Relaxed point defects in TiNbMoB6 (R3m)

Each is one defect in a periodic cell, named by the atoms that it adds and removes. Nearby atoms may have rearranged, and its site needn't be the most stable one. Unless it was free, the lattice is the bulk crystal's, which may come from another functional.

One interstitial H atom (B18HMo3Nb3Ti3), relaxed in r2SCAN with the lattice free:
28
Lattice="0 1.75 -10.3711 0 -7.0125 10.369 -4.5544 -16.6563 20.737" pbc="T T T"
B -0.025 0.021 -5.362
Mo -0.042 0.03 -3.173
B -1.561 -4.354 -1.573
B -0.043 -3.476 -1.602
B -0.043 -1.722 -1.571
Ti -0.042 -5.228 -0.013
B -1.561 -6.107 1.549
B -0.043 -3.476 1.613
B -0.048 -1.719 1.611
Nb -1.561 -7.862 3.294
Nb -0.042 -5.23 3.295
H -1.561 -6.106 4.049
B -3.089 -10.487 5.594
B -1.561 -7.871 5.594
B -0.034 -5.224 5.596
Mo -1.561 -9.61 7.194
B -3.08 -10.488 8.767
B -1.561 -7.857 8.768
Ti -3.081 -12.24 10.356
Ti -1.561 -9.614 10.355
B -3.074 -13.994 11.978
B -1.561 -11.371 11.979
Nb -3.08 -12.243 13.664
B -3.098 -14.004 15.376
B -1.561 -11.344 15.377
Mo -3.08 -13.995 17.565
B -3.079 -15.747 19.167
B -3.08 -17.501 22.351
